Relaxed surfaces of Ge5Se6 (C2/m)

Miller indices refer to the conventional cell with roughly a = 6.8 Å, b = 11.8 Å, c = 6.8 Å, beta = 108.8°. A slab's termination, or an adsorbate's site, needn't be the most stable one. Unless it was free, the lattice is the bulk crystal's, which may come from another functional.

A (10-1) slab with Ge6Se4 beyond the crystal's formula (21 Ge and 22 Se atoms), relaxed in r2SCAN:
43
Lattice="7.7985 0 0 0 11.7291 0 0 0 24.8781" pbc="T T F"
Se 1.848 2.043 6.935
Se 5.946 2.046 6.956
Ge 7.792 3.842 7.111
Ge 3.923 3.747 7.166
Ge 0.038 0.145 7.325
Se 3.973 3.944 9.526
Ge 1.899 2.098 9.646
Se 7.786 3.962 9.641
Se 7.795 7.785 9.602
Se 3.906 7.862 9.624
Se 3.947 0.069 9.66
Se 0.008 0.215 9.701
Ge 5.731 1.901 9.658
Ge 1.933 9.548 9.693
Ge 1.743 5.865 9.793
Ge 5.625 9.795 9.772
Ge 7.766 7.785 12.151
Ge 3.842 7.944 12.18
Se 1.849 5.851 12.304
Se 1.909 9.791 12.266
Se 5.791 9.788 12.309
Ge 3.856 0 12.439
Se 1.922 1.941 12.569
Se 5.804 1.939 12.612
Se 5.864 5.878 12.575
Ge 3.871 3.786 12.698
Ge 7.745 3.944 12.727
Ge 2.088 1.934 15.106
Ge 5.97 5.864 15.085
Ge 5.78 2.181 15.185
Se 7.725 7.767 15.237
Ge 5.814 9.631 15.232
Ge 1.982 9.828 15.22
Se 7.705 11.514 15.177
Se 3.766 11.66 15.218
Se 3.806 3.867 15.254
Se 7.717 3.944 15.276
Se 3.74 7.785 15.352
Ge 7.675 11.584 17.553
Ge 3.79 7.983 17.712
Ge 7.72 7.887 17.767
Se 1.767 9.683 17.922
Se 5.865 9.687 17.943

A (10-1) slab with Ge4Se10 beyond the crystal's formula (44 Ge and 58 Se atoms), relaxed in r2SCAN:
102
Lattice="11.7291 0 0 0 15.597 0 0 0 24.8941" pbc="T T F"
Se 6.605 2.331 6.213
Se 5.841 10.95 6.295
Se 5.638 14.787 6.322
Se 8.881 13.879 6.365
Se 9.285 5.659 6.732
Se 9.531 10.283 6.749
Se 2.111 1.59 6.758
Se 2.399 13.413 6.77
Se 9.983 1.723 6.89
Ge 7.508 7.573 6.899
Se 2.345 9.818 6.902
Se 5.629 5.851 6.984
Ge 7.704 0.342 7.146
Ge 0.094 15.588 7.063
Ge 7.389 4.284 7.241
Ge 7.863 11.871 7.201
Ge 3.611 15.433 7.303
Ge 3.81 11.561 7.405
Se 11.577 7.955 8.676
Ge 9.869 9.689 9.155
Ge 1.651 9.575 9.254
Ge 9.966 1.965 9.423
Ge 9.648 5.828 9.393
Se 7.706 7.916 9.516
Se 0.058 0.063 9.636
Se 7.767 0.191 9.565
Se 7.737 3.947 9.59
Se 11.63 3.916 9.635
Se 7.659 11.873 9.636
Se 3.878 0.148 9.679
Ge 1.895 1.952 9.694
Se 3.84 4.033 9.72
Se 0.039 11.696 9.683
Ge 9.708 13.663 9.679
Ge 2.054 5.882 9.842
Ge 5.728 5.897 9.791
Se 3.876 7.83 9.813
Se 4.053 11.724 9.82
Ge 5.848 13.853 9.78
Ge 2.006 13.489 9.859
Ge 3.694 3.853 12.246
Ge 7.701 7.787 12.202
Se 9.816 13.699 12.246
Ge 4 7.792 12.309
Se 5.889 13.857 12.295
Se 1.907 2.002 12.366
Ge 0 3.942 12.447
Se 1.924 5.83 12.395
Se 5.875 5.934 12.411
Se 9.793 9.858 12.434
Ge 0 11.741 12.447
Ge 8.181 11.776 12.361
Se 5.854 1.95 12.483
Se 9.805 2.054 12.499
Se 9.822 5.882 12.528
Ge 3.548 11.705 12.533
Se 1.936 13.623 12.46
Ge 7.729 0.092 12.585
Ge 8.036 4.031 12.648
Se 5.84 9.624 12.599
Se 1.913 9.782 12.648
Ge 4.028 0.097 12.693
Ge 9.724 9.992 15.035
Se 7.853 0.054 15.081
Ge 6.002 1.987 15.104
Ge 9.675 2.002 15.052
Ge 5.881 9.628 15.114
Se 7.676 11.757 15.074
Se 7.889 3.851 15.174
Ge 9.835 5.932 15.2
Se 7.851 7.736 15.215
Ge 2.021 9.818 15.215
Se 11.69 11.785 15.211
Se 3.992 3.937 15.305
Se 0.099 3.968 15.259
Se 3.962 7.693 15.329
Se 11.671 7.821 15.258
Se 4.07 11.608 15.258
Se 4.023 15.565 15.378
Ge 2.081 2.056 15.501
Ge 1.763 5.919 15.471
Ge 10.078 13.906 15.64
Ge 1.86 13.792 15.739
Se 0.152 15.526 16.218
Ge 7.92 11.92 17.489
Ge 8.118 8.048 17.591
Ge 4.34 3.6 17.653
Ge 4.025 7.543 17.748
Ge 3.866 11.61 17.693
Ge 11.635 7.893 17.831
Se 6.1 2.033 17.91
Ge 4.221 0.311 17.995
Se 1.746 6.161 18.004
Se 9.384 13.663 17.992
Se 9.618 6.294 18.136
Se 9.33 10.068 18.124
Se 2.198 13.198 18.145
Se 2.444 2.225 18.162
Se 2.848 9.602 18.529
Se 6.091 8.694 18.572
Se 5.888 12.531 18.599
Se 5.124 5.553 18.681

A (10-1) slab (20 Ge and 24 Se atoms), relaxed in r2SCAN+rVV10:
44
Lattice="7.7058 0 0 0 11.6553 0 0 0 22.1023" pbc="T T F"
Se 5.724 5.828 6.54
Se 1.982 5.828 6.676
Se 1.811 1.778 6.948
Se 1.811 9.877 6.948
Se 5.86 1.757 6.951
Ge 7.68 3.681 7.004
Ge 3.914 4.14 6.961
Ge 3.914 7.515 6.961
Ge 7.68 7.974 7.004
Se 5.86 9.899 6.951
Ge 0.034 0 7.425
Ge 5.684 1.878 9.497
Ge 1.94 2.087 9.495
Se 3.852 3.939 9.473
Se 7.702 3.926 9.523
Se 3.852 7.716 9.473
Se 7.702 7.73 9.523
Ge 1.94 9.568 9.495
Ge 5.684 9.777 9.497
Ge 1.815 5.828 9.552
Se 7.661 0 9.847
Se 3.902 0 9.852
Se 1.814 5.828 12.25
Se 5.761 5.828 12.255
Ge 3.902 0 12.551
Se 1.864 1.888 12.629
Se 5.72 1.902 12.579
Ge 3.776 3.74 12.607
Ge 0.032 3.949 12.605
Ge 0.032 7.706 12.605
Ge 3.776 7.915 12.607
Se 1.864 9.767 12.629
Se 5.72 9.753 12.579
Ge 5.682 5.828 14.678
Ge 1.802 1.688 15.141
Ge 5.742 2.146 15.098
Ge 5.742 9.509 15.098
Ge 1.802 9.968 15.141
Se 3.905 4.05 15.155
Se 7.562 4.071 15.151
Se 3.905 7.606 15.155
Se 7.562 7.584 15.151
Se 3.734 0 15.427
Se 7.697 0 15.562

A (131) slab (20 Ge and 24 Se atoms), relaxed in r2SCAN+rVV10 with the first 11 atoms held:
44
Lattice="8.6632 0 0 -3.4937 10.3398 0 0 0 24.8363" pbc="T T F"
Ge 6.865 5.184 12.333
Ge 3.407 6.911 12.345
Se -0.862 2.614 12.428
Se 4.376 4.365 12.415
Se 0.912 6.093 12.388
Se -2.583 7.806 12.396
Ge 0.01 8.659 12.421
Se 2.603 9.513 12.447
Ge 0.107 0.067 12.498
Se 2.602 0.886 12.455
Ge 5.312 1.795 12.51
Se 2.338 0.901 6.994
Se 7.699 2.463 7.035
Ge 8.592 0.135 7.098
Ge 5.277 1.763 7.133
Ge 1.967 3.433 7.052
Se 4.439 4.087 7.097
Ge 2.621 0.773 9.562
Ge -0.814 2.63 9.629
Se 1.692 3.441 9.62
Se 6.898 5.066 9.646
Se -0.053 8.667 9.618
Se 5.115 1.631 9.693
Ge 4.447 4.295 9.727
Se 3.454 6.723 9.672
Se 5.099 10.27 9.662
Ge -2.46 7.876 9.84
Ge 1.051 6.066 9.867
Ge 2.644 0.777 14.957
Ge 2.462 9.55 14.999
Se 0.141 0.064 15.117
Se 5.308 1.788 15.148
Ge -0.741 2.44 15.118
Se 6.784 5.28 15.146
Se 0.048 8.722 15.173
Ge 0.933 6.088 15.285
Se 3.3 6.881 15.28
Se 1.751 3.527 15.373
Ge 4.346 4.621 15.673
Ge 7.044 4.715 17.471
Se 7.817 2.487 17.812
Ge 1.485 3.536 17.921
Se 0.386 5.872 18.046
Se 4.843 4.909 18.169

A (041) slab (30 Ge and 36 Se atoms), relaxed in r2SCAN+rVV10:
66
Lattice="6.6558 0 0 1.1598 13.9147 0 0 0 29.3723" pbc="T T F"
Se 2.111 6.281 7.211
Se 5.754 3.492 7.34
Ge 0.361 1.168 7.511
Ge 5.784 11.108 7.476
Se 2.525 2.445 7.73
Se 3.473 9.937 7.869
Ge 1.2 4.324 8.096
Se 4.79 13.331 8.086
Ge 1.215 8.247 8.495
Ge 2.557 12.121 8.764
Se 5.487 7.175 9.249
Se 6.654 10.793 9.819
Ge 5.2 3.036 9.867
Se 6.489 0.862 9.989
Ge 3.498 5.669 10.058
Ge 4.493 9.43 10.296
Se 0.804 4.299 10.5
Ge 5.526 13.056 10.504
Se 2.243 7.767 10.786
Se 3.286 11.669 11.175
Ge 6.576 6.59 11.482
Se 3.286 1.459 11.846
Se 4.401 5.179 12.403
Ge 1.175 0.044 12.517
Se 5.484 8.808 12.74
Ge 2.306 3.606 13.066
Se 6.648 12.42 13.175
Se 6.623 2.172 13.551
Ge 3.423 7.284 13.568
Ge 4.537 10.954 13.912
Ge 4.391 0.767 14.084
Se 1.1 5.909 14.073
Se 2.212 9.582 14.537
Se 3.36 13.24 14.836
Se 3.312 2.998 15.3
Ge 6.676 8.14 15.288
Ge 1.035 11.868 15.46
Ge 0.989 1.624 15.804
Se 4.445 6.735 15.821
Se 5.58 10.402 16.197
Ge 2.106 5.301 16.307
Se 5.584 0.1 16.633
Ge 3.237 8.863 16.856
Se 6.667 3.728 16.97
Se 1.126 7.449 17.526
Ge 4.491 2.317 17.89
Se 2.286 11.153 18.197
Se 2.169 1.14 18.587
Se 3.607 4.608 18.872
Ge 6.702 9.766 18.868
Ge 7.735 13.392 19.077
Ge 0.914 3.238 19.315
Se 4.579 8.045 19.383
Ge 5.868 5.871 19.505
Se 5.573 12.029 19.554
Se 5.58 1.733 20.123
Ge 3.015 10.701 20.608
Ge 3.197 0.66 20.877
Ge 3.212 4.583 21.276
Se 7.437 9.491 21.287
Se 2.099 12.885 21.504
Se 1.887 6.462 21.642
Ge 4.051 7.739 21.861
Ge 6.443 11.714 21.896
Se 5.313 5.415 22.032
Se 2.301 2.626 22.161

A (110) slab (10 Ge and 12 Se atoms), relaxed in r2SCAN+rVV10:
22
Lattice="6.7044 0 0 -1.1138 6.6179 0 0 0 23.9995" pbc="T T F"
Se 2.256 0.298 7.056
Ge 3.332 2.581 7.478
Se 4.528 5.414 7.88
Ge 0.232 0.875 8.424
Se 1.271 3.594 8.691
Ge 2.31 5.971 9.166
Se 4.409 1.894 9.694
Ge 5.489 4.401 10.08
Se 1.167 0.104 10.626
Ge 2.288 2.687 10.963
Se 3.426 4.986 11.52
Se -0.041 3.256 12.479
Ge 1.097 5.556 13.037
Se 3.332 1.521 13.374
Ge 4.6 3.842 13.919
Se -1.024 6.348 14.305
Ge 1.075 2.272 14.834
Se 2.114 4.648 15.309
Ge 4.267 0.75 15.576
Se 5.561 2.829 16.119
Ge 0.053 5.661 16.521
Se 2.243 1.327 16.944

A (133) slab (35 Ge and 42 Se atoms), relaxed in r2SCAN+rVV10:
77
Lattice="11.5601 0 0 -3.9378 12.8565 0 0 0 25.5167" pbc="T T F"
Se 7.625 2.342 6.933
Se -0.204 3.126 6.878
Se 3.485 2.647 6.99
Ge 5.654 3.942 7.798
Ge 7.698 10.463 7.826
Ge 3.692 10.505 7.864
Ge 9.334 3.711 7.954
Ge 1.875 4.275 8.118
Se 8.211 5.795 8.152
Se 0.212 6.238 8.337
Se 5.681 12.031 8.443
Se -2.042 12.096 8.462
Se 1.936 12.129 8.486
Se 3.77 6.012 8.702
Ge 3.687 1.397 9.24
Ge 7.516 1.086 9.267
Ge 0.044 1.223 9.325
Ge -1.867 7.353 9.498
Ge 1.898 7.389 9.717
Se 7.739 9.114 9.938
Se 5.718 2.879 10.122
Se 9.75 2.979 10.247
Se 3.721 9.236 10.15
Se 1.855 2.933 10.253
Se 0.075 9.316 10.342
Ge -2.042 11.157 10.812
Ge 1.896 11.027 11.015
Ge 5.719 11.301 10.953
Ge 3.918 4.854 11.093
Ge 7.77 4.643 11.24
Se 0.007 0.001 11.65
Se -1.899 6.406 11.834
Se 7.83 0.014 11.91
Se 5.813 6.435 11.888
Se 1.924 6.399 11.967
Se -0.105 12.824 11.972
Ge 9.506 1.741 12.632
Ge -0.018 8.315 12.728
Ge 7.77 8.044 12.789
Ge 3.876 8.18 12.758
Ge 2.183 1.762 12.884
Se 7.857 3.535 13.544
Se 5.827 9.96 13.549
Se 3.86 3.489 13.606
Se 1.939 9.924 13.629
Se -1.909 9.953 13.682
Se 0.122 3.502 13.867
Ge -0.018 11.716 14.277
Ge 3.834 11.505 14.424
Ge 5.855 5.333 14.502
Ge 2.033 5.058 14.563
Ge 9.793 5.203 14.704
Se 7.677 7.043 15.174
Se 1.939 0.524 15.27
Se 9.834 0.569 15.264
Se 5.972 0.624 15.394
Se 4.03 7.123 15.367
Se 0.012 7.245 15.579
Ge 5.853 8.97 15.799
Ge -1.941 9.006 16.018
Ge 0.085 2.28 16.192
Ge 4.173 2.416 16.249
Ge 8.002 2.106 16.277
Se 3.982 10.347 16.815
Se 5.816 4.23 17.03
Se 2.07 4.328 17.073
Se 9.794 4.263 17.054
Se 7.54 10.121 17.18
Se -0.459 10.564 17.365
Ge 5.877 12.084 17.399
Ge -1.583 12.649 17.563
Ge 0.054 5.896 17.691
Ge 4.059 5.854 17.653
Ge 2.097 12.417 17.719
Se 8.205 0.855 18.526
Se 0.333 0.377 18.638
Se 4.064 1.161 18.584

A (021) slab (30 Ge and 36 Se atoms), relaxed in r2SCAN+rVV10 with the first 28 atoms held:
66
Lattice="8.6632 0 0 1.6657 13.2069 0 0 0 26.7508" pbc="T T F"
Se 1.744 2.041 10.856
Se 2.577 8.645 10.856
Ge 4.337 2.807 11.234
Ge 5.169 9.411 11.234
Se 6.929 3.574 11.611
Se 7.762 10.177 11.611
Ge 0.939 4.367 12.027
Ge 1.772 10.97 12.027
Se 3.435 5.13 12.327
Se 4.267 11.733 12.327
Ge 6.145 5.934 12.754
Ge 6.978 12.537 12.754
Se 7.801 0.109 13.018
Se 8.634 6.713 13.018
Se 4.376 1.709 13.732
Se 5.209 8.313 13.732
Ge 6.865 2.488 13.997
Ge 7.698 9.092 13.997
Se 0.912 3.292 14.424
Se 1.745 9.896 14.424
Ge 3.407 4.055 14.724
Ge 4.24 10.659 14.724
Se 6.081 4.848 15.14
Se 6.913 11.452 15.14
Ge 8.673 5.615 15.517
Ge 9.506 12.218 15.517
Se 2.603 6.381 15.894
Se 3.436 12.984 15.894
Ge 8.573 0.185 7.135
Se 2.315 0.885 7.286
Se 3.447 7.192 7.319
Ge 5.748 8.253 7.6
Ge 5.274 1.617 7.868
Se 8.969 9.219 7.917
Se 7.698 2.365 8.042
Se 4.476 10.478 8.109
Ge 1.859 3.079 8.526
Ge 2.582 9.107 8.467
Se 4.324 3.812 8.704
Se 0.881 5.628 9.503
Se 1.608 12.24 9.454
Ge 4.096 12.904 9.673
Ge 3.301 6.17 9.798
Se 6.174 7.208 9.852
Se 5.239 0.423 10.072
Ge 8.581 7.981 10.088
Ge 7.742 1.239 10.449
Ge 4.435 0.58 16.302
Se 6.938 1.395 16.679
Ge 5.262 7.044 16.663
Se 7.669 7.817 16.899
Ge 1.879 8.855 16.952
Ge 1.083 2.121 17.077
Se 4.299 9.397 17.247
Se 3.572 2.786 17.297
Se 9.519 11.214 18.047
Ge 3.32 11.947 18.225
Ge 2.597 5.919 18.284
Se 0.703 4.547 18.642
Se 6.144 12.66 18.709
Se 4.874 5.806 18.834
Ge 6.903 0.202 18.883
Ge 8.094 6.773 19.151
Se 1.732 7.833 19.432
Se 1.199 0.933 19.464
Ge 3.604 1.633 19.616

A (130) slab (20 Ge and 24 Se atoms), relaxed in r2SCAN+rVV10 with the first 16 atoms held:
44
Lattice="6.7044 0 0 -3.3414 11.0666 0 0 0 27.0877" pbc="T T F"
Ge 0.011 5.895 11.147
Se -1.088 3.632 11.903
Se 4.474 7.273 11.857
Se 3.361 10.948 11.881
Ge 2.249 8.684 12.599
Ge 3.363 4.929 12.706
Ge 4.477 1.174 12.814
Se 1.11 6.225 13.51
Se 0.024 9.977 13.532
Se 2.252 2.585 13.556
Ge 0.011 3.963 14.266
Ge 1.125 0.16 14.45
Se 5.588 1.538 15.16
Se 4.474 5.213 15.184
Se 3.389 8.964 15.206
Ge 3.363 2.95 15.902
Se 2.658 4.751 6.587
Ge 2.398 0.707 7.87
Ge 1.002 4.193 8.125
Se -0.88 5.623 8.144
Se 0.246 1.956 8.197
Ge 4.188 3.714 8.29
Se -2.012 9.566 8.447
Ge 3.404 7.04 9.524
Ge 2.263 10.725 9.538
Se 2.394 4.642 10.116
Se 1.258 8.364 10.139
Se 3.377 0.987 10.251
Ge -1.105 9.827 10.748
Ge 1.167 10.227 15.853
Ge 2.412 6.424 16.241
Se -0.097 7.947 16.842
Se 2.07 0.547 16.99
Se 1.252 4.23 16.987
Ge -2.338 9.36 17.612
Ge -0.93 5.56 18.059
Se 4.832 3.352 18.591
Se 3.535 6.681 18.59
Se 1.995 10.254 19.02
Ge 0.414 8.474 19.148
Ge 2.634 4.381 19.244
Ge 3.282 0.699 19.256
Se 0.277 6.347 20.137
Se -1.282 9.761 20.191

A (11-2) slab (20 Ge and 24 Se atoms), relaxed in r2SCAN+rVV10:
44
Lattice="6.7109 0 0 1.2226 11.5016 0 0 0 26.0703" pbc="T T F"
Se 0.952 6 6.98
Ge 6.919 3.511 7.166
Se 5.49 0.675 7.345
Ge 5.757 10.023 7.856
Se 2.552 2.979 8.023
Se 4.302 7.042 7.951
Ge 2.727 5.302 8.432
Ge 1.92 11.441 8.666
Se 1.111 9.056 9.041
Ge 6.427 6.377 9.219
Se 5.744 3.934 9.435
Se 4.624 10.516 10.151
Ge 3.546 8.15 10.408
Se 2.159 5.632 10.738
Ge 1.115 3.164 10.851
Se 6.737 0.602 11.109
Ge 6.717 9.732 11.479
Se 5.645 7.273 11.775
Ge 4.513 4.632 12.057
Se 3.444 2.267 12.225
Ge 3.45 11.239 12.563
Se 2.316 8.87 12.885
Se 6.802 3.777 13.185
Ge 5.669 1.408 13.508
Se 5.674 10.38 13.845
Ge 4.606 8.015 14.013
Se 3.473 5.374 14.295
Ge 2.402 2.915 14.592
Se 1.159 0.543 14.962
Ge 1.293 9.483 15.219
Se 6.96 7.015 15.333
Ge 5.573 4.497 15.662
Se 4.494 2.131 15.919
Se 3.374 8.713 16.636
Ge 2.691 6.27 16.851
Se 1.297 3.591 17.029
Ge 0.487 1.206 17.404
Ge 6.391 7.345 17.638
Se 6.567 9.668 18.048
Se 4.816 5.605 18.119
Ge 3.361 2.624 18.215
Se 2.406 0.471 18.725
Ge 2.199 9.136 18.904
Se 1.456 6.647 19.09

A (001) slab (20 Ge and 24 Se atoms), relaxed in r2SCAN+rVV10:
44
Lattice="6.7109 0 0 0.1099 11.5595 0 0 0 26.5356" pbc="T T F"
Ge 1.176 5.816 7.147
Ge 1.142 1.934 7.151
Se 0.111 0.144 8.471
Se 3.339 1.911 8.481
Se 0.078 3.873 8.455
Se 3.281 5.876 8.456
Se 0.108 7.667 8.491
Se 3.412 9.661 8.566
Ge 2.292 0.013 9.903
Ge 2.273 7.818 9.923
Ge 2.294 3.815 10.002
Ge 5.724 5.94 10.205
Ge 5.444 9.642 10.169
Ge 5.631 1.866 10.283
Se 1.113 5.843 11.649
Se 4.5 7.775 11.637
Se 4.499 0.009 11.68
Se 1.112 1.976 11.695
Se 4.5 3.855 11.748
Se 1.244 9.628 11.703
Ge 6.717 3.806 13.167
Ge 0.213 7.762 13.193
Ge 3.27 9.644 13.342
Ge 3.366 2.04 13.369
Se 5.584 1.991 14.788
Se 2.261 3.87 14.84
Se 2.239 7.778 14.832
Se 2.26 0.003 14.887
Se 5.585 5.837 14.855
Se 5.694 9.631 14.898
Ge 4.453 3.98 16.252
Ge 4.469 11.466 16.331
Ge 4.749 7.763 16.366
Ge 1.078 2.031 16.534
Ge 1.081 5.833 16.632
Ge 1.21 9.587 16.613
Se 6.782 7.745 17.969
Se 3.375 9.738 18.044
Se 3.295 1.973 18.081
Se 6.745 3.935 18.054
Se 3.262 5.702 18.064
Se 0.202 11.53 18.08
Ge 2.197 0.03 19.388
Ge 2.23 3.912 19.385

A (11-1) slab (30 Ge and 36 Se atoms), relaxed in r2SCAN+rVV10:
66
Lattice="7.7058 0 0 3.8107 12.8695 0 0 0 28.7262" pbc="T T F"
Ge 0.043 0.059 7.327
Se 9.668 11.229 7.834
Se 3.853 4.698 7.854
Se 7.653 4.67 7.857
Se 5.716 11.286 7.867
Ge 1.895 3.14 8.526
Ge 5.744 3.107 8.57
Ge 3.845 9.594 8.577
Ge 7.797 9.141 8.816
Se 9.621 7.462 9.204
Se 3.844 0.975 9.507
Se 5.828 7.506 9.46
Se 7.703 0.997 9.636
Ge 7.802 5.97 10.01
Ge 3.85 5.633 10.192
Ge 9.547 12.307 10.151
Ge 5.779 12.135 10.259
Se 1.931 3.941 10.962
Se 5.731 3.908 10.994
Se 3.818 10.352 11.015
Se 7.682 10.329 11.063
Ge 3.834 2.297 11.802
Ge 5.707 8.752 11.865
Se 1.895 0.515 12.808
Se 5.73 0.515 12.773
Se 3.794 7.008 12.781
Se 7.651 6.993 12.784
Ge 5.718 5.363 13.56
Ge 3.749 11.633 13.649
Ge 7.642 11.754 13.6
Ge 1.82 5.204 13.655
Se 3.754 3.455 14.248
Se 5.659 9.879 14.326
Se 7.679 3.497 14.4
Se 9.583 9.921 14.478
Ge 5.695 1.622 15.126
Ge 1.882 1.743 15.077
Ge 3.812 8.172 15.071
Ge 7.62 8.013 15.166
Se 5.687 6.383 15.943
Se 9.543 6.368 15.945
Se 11.442 12.861 15.918
Se 7.607 12.861 15.953
Ge 7.631 4.624 16.861
Ge 9.504 11.079 16.924
Se 1.814 3.025 17.711
Se 5.656 3.048 17.663
Se 7.607 9.468 17.733
Se 3.7 9.435 17.764
Ge 7.558 1.241 18.467
Ge 9.487 7.744 18.534
Ge 3.79 1.07 18.575
Ge 5.535 7.406 18.716
Se 5.634 12.379 19.09
Se 9.494 12.401 19.219
Se 7.509 5.87 19.266
Se 3.716 5.914 19.522
Ge 5.54 4.235 19.91
Ge 1.787 3.782 20.149
Ge 3.737 10.236 20.2
Ge 7.593 10.269 20.156
Se 3.669 2.147 20.892
Se 7.622 2.09 20.859
Se 5.685 8.706 20.869
Se 9.484 8.678 20.872
Ge 1.778 0.448 21.399

A (13-1) slab (40 Ge and 48 Se atoms), relaxed in r2SCAN+rVV10:
88
Lattice="10.2431 0 0 2.9937 15.118 0 0 0 26.5597" pbc="T T F"
Ge 10.194 0.044 7.098
Ge 3.651 1.344 7.134
Ge 7.213 2.518 7.151
Ge 5.076 8.748 7.194
Ge 8.717 10.144 7.152
Se 9.422 2.098 8.405
Se 5.11 14.836 8.35
Se 5.787 0.897 8.504
Se 3.693 7.2 8.466
Se 7.344 8.476 8.47
Se 10.821 9.613 8.549
Se 4.503 10.818 8.5
Se 11.836 13.526 8.533
Se 3.094 3.306 8.567
Se 6.571 4.463 8.62
Se 8.015 12.118 8.572
Se 10.076 5.891 8.668
Ge 3.15 9.108 9.907
Ge 6.675 10.511 10.012
Ge 10.077 11.654 10.045
Ge 1.615 1.717 10.061
Ge 5.174 2.925 10.145
Ge 8.638 4.375 10.116
Ge 9.568 7.957 10.064
Ge 8.097 0.363 10.151
Ge 1.903 5.518 10.187
Ge 3.491 13.048 10.214
Se 10.198 0.023 11.628
Se 3.612 1.271 11.622
Se 10.963 3.767 11.707
Se 4.451 4.997 11.681
Se 7.966 6.234 11.708
Se 11.6 7.586 11.652
Se 5.05 8.844 11.687
Se 8.802 10.159 11.718
Se 12.475 11.397 11.714
Se 5.941 12.598 11.738
Se 9.593 13.912 11.748
Se 7.252 2.501 11.752
Ge 4.42 10.945 13.068
Ge 2.863 3.425 13.161
Ge 6.494 4.622 13.174
Ge 8.029 12.154 13.203
Ge 11.737 13.447 13.247
Ge 10.229 5.942 13.312
Ge 5.866 0.845 13.398
Ge 3.694 7.235 13.357
Ge 5.229 14.766 13.385
Ge 7.303 8.444 13.492
Se 1.477 1.77 14.807
Se 2.13 5.476 14.811
Se 5.782 6.79 14.822
Se 9.491 7.992 14.846
Se 2.921 9.229 14.842
Se 8.01 0.504 14.853
Se 5.117 3 14.937
Se 8.774 4.248 14.932
Se 6.673 10.545 14.873
Se 10.366 11.803 14.908
Se 3.757 13.155 14.851
Se 7.272 14.391 14.879
Ge 8.232 6.341 16.345
Ge 3.555 1.346 16.414
Ge 10.875 3.908 16.409
Ge 9.82 13.871 16.373
Ge 3.085 15.013 16.444
Ge 7.114 2.554 16.498
Ge 1.645 7.735 16.515
Ge 5.048 8.877 16.548
Ge 12.398 11.432 16.495
Ge 8.572 10.28 16.652
Se 11.89 13.497 17.892
Se 5.152 14.925 17.94
Se 5.635 0.964 17.993
Se 10.13 5.862 18.027
Se 3.708 7.271 17.987
Se 11.145 9.775 18.01
Se 2.942 3.373 18.056
Se 7.22 8.571 18.06
Se 4.378 10.912 18.09
Se 8.03 12.189 18.094
Se 9.55 2.172 18.154
Se 6.613 4.552 18.209
Ge 1.516 1.753 19.409
Ge 5.078 2.926 19.425
Ge 3.006 9.245 19.408
Ge 6.647 10.64 19.366
Ge 8.778 4.227 19.461
